Relaxed structures from a DFT study of these cases:
- the reaction Hf(HCOO)* + F* + HCOOH(g) → Hf(HCOO)2* + HF(g) at a top Hf atom (originally bonded to 5 F and 1 O) on amorphous HfO2 with 6.7 F per nm²
- the reaction Hf(HCOO)2* + 2 F* → Hf vacancy + HfF2(HCOO)2(g) at a top Hf atom (originally bonded to 5 F and 1 O) on amorphous HfO2 with 6.7 F per nm²
- the reaction Hf* + 4 F* → Hf vacancy + HfF4(g) at a top Hf atom (originally bonded to 5 F and 1 O) on amorphous HfO2 with 6.7 F per nm²
- the reaction Hf* + 4 F* + 2 HCOOH(g) → Hf vacancy + HfF2(HCOO)2(g) + 2 HF(g) at a top Hf atom (originally bonded to 5 F and 1 O) on amorphous HfO2 with 6.7 F per nm²
- a top Hf atom (originally bonded to 5 F and 1 O) carrying 1 HCOO (the surface has 1 F fewer) on amorphous HfO2 with 6.7 F per nm²
- a top Hf atom (originally bonded to 5 F and 1 O) carrying 2 HCOO (the surface has 2 F fewer) on amorphous HfO2 with 6.7 F per nm²

They can include metastable forms and reference structures, such as a clean host or a free molecule. Learned potentials proposed many of the starting structures, and made any amorphous part.

A slab (C2F6H8Hf28O59), relaxed in r2SCAN+rVV10 with the first 49 atoms held:
103
Lattice="11.0452 0 0 -0.3012 10.8186 0 0 0 32.5" pbc="T T F"
H 3.936 6.808 6
O 4.147 7.473 6.655
H 0.503 1.544 7.021
H 2.618 3.776 7.005
O 1.034 0.885 7.479
O 1.971 3.436 7.627
H 6.892 8.544 7.691
O 1.544 9.102 7.869
O 9.528 8.735 8.066
Hf 3.057 7.979 8.209
H 4.377 10.627 8.22
O 2.018 6.307 8.3
O 4.565 9.685 8.312
O 6.901 8.257 8.61
Hf -0.088 9.996 8.559
O 10.165 4.413 8.75
Hf 2.333 1.742 8.914
O 4.261 1.958 8.916
Hf 1.026 4.792 8.981
H 6.879 6.044 8.958
O 9.872 0.572 9.287
O 6.962 5.309 9.578
O 7.571 2.533 9.751
Hf 8.725 8.243 9.782
O 1.72 0.124 9.932
Hf 5.617 9.168 10.042
O 1.548 3.061 10.13
Hf 8.717 4.309 10.109
O 3.958 7.954 10.117
Hf 5.618 2.347 10.356
O 9.403 6.454 10.389
O 10.53 9.066 10.431
O 5.564 0.263 10.567
Hf 8.797 1.012 10.78
O 7.66 9.826 10.836
O 0.983 5.385 10.872
O 5.046 4.194 10.951
O 6.887 7.56 10.973
O 9.74 2.813 11.216
Hf 6.206 5.764 11.69
O 1.466 8.172 11.661
Hf 0.733 10.249 11.7
Hf -0.152 6.857 11.828
Hf 0.517 3.438 11.92
O 7.726 4.499 11.956
O 4.279 2.079 12.061
O 6.846 1.814 12.203
Hf 3.387 7.977 12.179
O 5.192 9.052 12.168
O 9.967 0.185 12.257
O 0.989 1.502 12.36
O 4.18 6.135 12.363
Hf 5.168 0.309 12.637
O 10.298 5.045 12.6
O 2.768 10.205 12.584
Hf 4.047 3.954 12.826
O 9.404 8.125 12.803
Hf 7.379 8.68 12.759
O 2.058 4.077 13.182
O 6.849 6.83 13.425
O 6.71 10.466 13.49
Hf 7.433 3.181 13.592
O 5.786 4.333 13.639
O 0.421 9.902 13.73
O 0.395 6.887 13.919
Hf 10.747 1.059 13.993
O -0.058 3.151 14.239
O 2.979 8.107 14.226
O 8.817 1.738 14.31
O 4.475 0.051 14.554
Hf 10.28 5.164 14.58
O 3.782 2.713 14.71
O 8.329 4.716 14.753
Hf 10.102 8.599 14.754
Hf 2.215 10.118 14.754
O 7.864 8.712 14.889
O 6.474 1.899 15.002
O 1.538 1.191 15.054
Hf 1.863 3.317 15.115
Hf 7.843 0.158 15.163
O 3.299 5.177 15.314
Hf 7.421 6.552 15.341
Hf 1.909 6.873 15.385
O 9.555 10.511 15.373
O 9.458 6.824 15.582
F 5.349 6.947 15.695
O 0.827 5.074 15.814
Hf 4.78 1.517 15.897
O 0.979 8.637 15.859
F 6.486 4.963 16.436
F 6.485 0.112 16.719
F 3.377 0.15 16.695
Hf 4.51 5.375 16.832
F 4.857 3.247 17.136
F 3.099 6.987 17.092
O 2.081 3.033 17.24
O 7.347 7.32 17.407
C 2.323 3.725 18.263
O 3.121 4.689 18.331
O 5.482 6.514 18.384
C 6.545 7.194 18.361
H 1.795 3.452 19.187
H 6.796 7.728 19.288

A slab (C2F6H8Hf28O59), relaxed in r2SCAN+rVV10 with the first 49 atoms held:
103
Lattice="11.0452 0 0 -0.3012 10.8186 0 0 0 32.5" pbc="T T F"
H 3.936 6.808 6
O 4.147 7.473 6.655
H 0.503 1.544 7.021
H 2.618 3.776 7.005
O 1.034 0.885 7.479
O 1.971 3.436 7.627
H 6.892 8.544 7.691
O 1.544 9.102 7.869
O 9.528 8.735 8.066
Hf 3.057 7.979 8.209
H 4.377 10.627 8.22
O 2.018 6.307 8.3
O 4.565 9.685 8.312
O 6.901 8.257 8.61
Hf -0.088 9.996 8.559
O 10.165 4.413 8.75
Hf 2.333 1.742 8.914
O 4.261 1.958 8.916
Hf 1.026 4.792 8.981
H 6.879 6.044 8.958
O 9.872 0.572 9.287
O 6.962 5.309 9.578
O 7.571 2.533 9.751
Hf 8.725 8.243 9.782
O 1.72 0.124 9.932
Hf 5.617 9.168 10.042
O 1.548 3.061 10.13
Hf 8.717 4.309 10.109
O 3.958 7.954 10.117
Hf 5.618 2.347 10.356
O 9.403 6.454 10.389
O 10.53 9.066 10.431
O 5.564 0.263 10.567
Hf 8.797 1.012 10.78
O 7.66 9.826 10.836
O 0.983 5.385 10.872
O 5.046 4.194 10.951
O 6.887 7.56 10.973
O 9.74 2.813 11.216
Hf 6.206 5.764 11.69
O 1.466 8.172 11.661
Hf 0.733 10.249 11.7
Hf -0.152 6.857 11.828
Hf 0.517 3.438 11.92
O 7.726 4.499 11.956
O 4.279 2.079 12.061
O 6.846 1.814 12.203
Hf 3.387 7.977 12.179
O 5.192 9.052 12.168
O 9.942 0.187 12.27
O 0.976 1.499 12.347
O 4.172 6.147 12.358
Hf 5.164 0.314 12.639
O 10.292 5.039 12.603
O 2.766 10.192 12.578
Hf 7.385 8.696 12.748
Hf 4.041 3.961 12.799
O 9.415 8.126 12.789
O 2.059 4.093 13.21
O 6.874 6.841 13.418
O 6.687 10.467 13.506
Hf 7.381 3.185 13.621
O 5.779 4.394 13.598
O 0.405 9.91 13.727
O 0.406 6.85 13.912
Hf 10.724 1.068 13.99
O -0.05 3.139 14.236
O 8.789 1.77 14.321
O 2.947 8.106 14.251
O 4.434 0.115 14.543
O 3.851 2.834 14.629
Hf 10.281 5.115 14.58
Hf 10.093 8.632 14.746
Hf 2.214 10.1 14.745
O 8.317 4.718 14.783
O 7.896 8.718 14.864
O 1.546 1.205 15.017
O 6.411 1.937 15.076
Hf 1.909 3.287 15.128
Hf 7.809 0.19 15.177
Hf 7.482 6.609 15.32
O 3.342 5.378 15.447
Hf 1.824 6.882 15.388
O 9.537 10.538 15.376
O 9.498 6.82 15.556
F 5.438 7.283 15.657
O 0.847 5.006 15.833
Hf 4.633 1.559 15.925
O 0.915 8.64 15.859
F 6.363 5.138 16.441
F 3.018 10.789 16.633
F 6.181 10.793 16.678
F 2.848 2.663 16.873
Hf 4.527 5.922 16.867
F 2.915 7.14 17.253
O 7.503 7.463 17.365
O 5.274 2.362 17.855
O 4.462 4.403 18.264
C 6.67 7.651 18.28
O 5.511 7.157 18.353
C 4.881 3.261 18.618
H 6.979 8.301 19.11
H 4.897 3.069 19.699

A slab (C2F6H8Hf28O59), relaxed in r2SCAN+rVV10 with the first 49 atoms held:
103
Lattice="11.0452 0 0 -0.3012 10.8186 0 0 0 32.5" pbc="T T F"
H 3.936 6.808 6
O 4.147 7.473 6.655
H 0.503 1.544 7.021
H 2.618 3.776 7.005
O 1.034 0.885 7.479
O 1.971 3.436 7.627
H 6.892 8.544 7.691
O 1.544 9.102 7.869
O 9.528 8.735 8.066
Hf 3.057 7.979 8.209
H 4.377 10.627 8.22
O 2.018 6.307 8.3
O 4.565 9.685 8.312
O 6.901 8.257 8.61
Hf -0.088 9.996 8.559
O 10.165 4.413 8.75
Hf 2.333 1.742 8.914
O 4.261 1.958 8.916
Hf 1.026 4.792 8.981
H 6.879 6.044 8.958
O 9.872 0.572 9.287
O 6.962 5.309 9.578
O 7.571 2.533 9.751
Hf 8.725 8.243 9.782
O 1.72 0.124 9.932
Hf 5.617 9.168 10.042
O 1.548 3.061 10.13
Hf 8.717 4.309 10.109
O 3.958 7.954 10.117
Hf 5.618 2.347 10.356
O 9.403 6.454 10.389
O 10.53 9.066 10.431
O 5.564 0.263 10.567
Hf 8.797 1.012 10.78
O 7.66 9.826 10.836
O 0.983 5.385 10.872
O 5.046 4.194 10.951
O 6.887 7.56 10.973
O 9.74 2.813 11.216
Hf 6.206 5.764 11.69
O 1.466 8.172 11.661
Hf 0.733 10.249 11.7
Hf -0.152 6.857 11.828
Hf 0.517 3.438 11.92
O 7.726 4.499 11.956
O 4.279 2.079 12.061
O 6.846 1.814 12.203
Hf 3.387 7.977 12.179
O 5.192 9.052 12.168
O 9.965 0.189 12.253
O 0.989 1.507 12.351
O 4.179 6.134 12.362
Hf 5.168 0.302 12.634
O 10.291 5.039 12.599
O 2.768 10.203 12.553
Hf 7.383 8.68 12.748
Hf 4.058 3.952 12.826
O 9.406 8.131 12.779
O 2.081 4.05 13.223
O 6.863 6.825 13.426
O 6.719 10.465 13.474
Hf 7.421 3.176 13.605
O 5.785 4.342 13.63
O 0.414 9.923 13.723
O 0.384 6.874 13.898
Hf 10.748 1.074 13.984
O -0.057 3.154 14.234
O 2.935 8.127 14.226
O 8.824 1.756 14.28
O 4.47 0.024 14.524
Hf 10.266 5.133 14.577
Hf 10.095 8.629 14.737
Hf 2.222 10.109 14.741
O 8.306 4.714 14.803
O 3.836 2.806 14.888
O 7.892 8.714 14.871
O 1.541 1.23 15.049
Hf 7.852 0.167 15.144
O 6.5 1.901 15.054
Hf 1.879 3.3 15.151
O 3.334 5.427 15.34
Hf 7.46 6.593 15.339
Hf 1.815 6.901 15.366
O 9.559 10.535 15.369
O 9.479 6.827 15.551
F 5.452 7.303 15.69
O 0.827 5.06 15.81
O 0.905 8.656 15.847
Hf 4.807 1.423 15.955
F 6.277 5.067 16.419
F 2.995 10.793 16.61
F 6.178 10.754 16.627
Hf 4.472 5.879 16.829
F 2.955 7.222 17.164
O 2.233 3.086 17.277
O 7.499 7.326 17.412
F 4.904 2.1 17.78
C 2.887 3.543 18.233
O 3.671 4.539 18.174
O 5.516 6.952 18.395
C 6.68 7.435 18.355
H 2.769 3.071 19.212
H 7.01 7.998 19.238

A slab (C2F6H8Hf28O59), relaxed in r2SCAN+rVV10 with the first 49 atoms held:
103
Lattice="11.0452 0 0 -0.3012 10.8186 0 0 0 32.5" pbc="T T F"
H 3.936 6.808 6
O 4.147 7.473 6.655
H 0.503 1.544 7.021
H 2.618 3.776 7.005
O 1.034 0.885 7.479
O 1.971 3.436 7.627
H 6.892 8.544 7.691
O 1.544 9.102 7.869
O 9.528 8.735 8.066
Hf 3.057 7.979 8.209
H 4.377 10.627 8.22
O 2.018 6.307 8.3
O 4.565 9.685 8.312
O 6.901 8.257 8.61
Hf -0.088 9.996 8.559
O 10.165 4.413 8.75
Hf 2.333 1.742 8.914
O 4.261 1.958 8.916
Hf 1.026 4.792 8.981
H 6.879 6.044 8.958
O 9.872 0.572 9.287
O 6.962 5.309 9.578
O 7.571 2.533 9.751
Hf 8.725 8.243 9.782
O 1.72 0.124 9.932
Hf 5.617 9.168 10.042
O 1.548 3.061 10.13
Hf 8.717 4.309 10.109
O 3.958 7.954 10.117
Hf 5.618 2.347 10.356
O 9.403 6.454 10.389
O 10.53 9.066 10.431
O 5.564 0.263 10.567
Hf 8.797 1.012 10.78
O 7.66 9.826 10.836
O 0.983 5.385 10.872
O 5.046 4.194 10.951
O 6.887 7.56 10.973
O 9.74 2.813 11.216
Hf 6.206 5.764 11.69
O 1.466 8.172 11.661
Hf 0.733 10.249 11.7
Hf -0.152 6.857 11.828
Hf 0.517 3.438 11.92
O 7.726 4.499 11.956
O 4.279 2.079 12.061
O 6.846 1.814 12.203
Hf 3.387 7.977 12.179
O 5.192 9.052 12.168
O 9.962 0.174 12.26
O 0.985 1.489 12.344
O 4.166 6.156 12.359
Hf 5.212 0.345 12.624
O 10.299 5.042 12.605
O 2.778 10.222 12.566
O 9.379 8.125 12.75
Hf 7.345 8.686 12.747
Hf 4.05 3.965 12.818
O 2.062 4.082 13.199
O 6.851 6.832 13.421
O 6.706 10.478 13.499
Hf 7.4 3.193 13.629
O 5.797 4.391 13.591
O 0.426 9.871 13.746
O 0.356 6.892 13.947
Hf 10.729 1.049 13.986
O -0.049 3.125 14.212
O 8.8 1.753 14.309
O 2.879 8.157 14.255
O 4.482 0.145 14.514
O 3.862 2.799 14.613
Hf 10.295 5.131 14.584
Hf 2.307 10.151 14.646
Hf 10.011 8.585 14.67
O 8.332 4.701 14.783
O 7.882 8.71 14.84
O 1.552 1.188 14.999
O 6.437 1.954 15.078
Hf 1.918 3.244 15.105
Hf 7.816 0.191 15.177
O 3.435 5.351 15.318
Hf 7.437 6.564 15.339
Hf 1.972 6.725 15.424
O 9.536 10.51 15.361
O 9.464 6.814 15.561
F 5.45 7.327 15.698
O 0.873 4.953 15.815
Hf 4.669 1.576 15.946
F 0.808 8.619 15.916
F 6.356 5.153 16.438
F 3.041 10.776 16.576
F 6.147 10.815 16.657
F 2.861 2.636 16.854
Hf 4.449 6.017 16.935
O 2.848 7.086 17.144
O 7.561 7.466 17.356
O 5.293 2.42 17.836
O 4.398 4.422 18.274
C 6.765 7.587 18.315
O 5.616 7.079 18.405
C 4.9 3.316 18.611
H 7.105 8.191 19.169
H 4.998 3.134 19.69
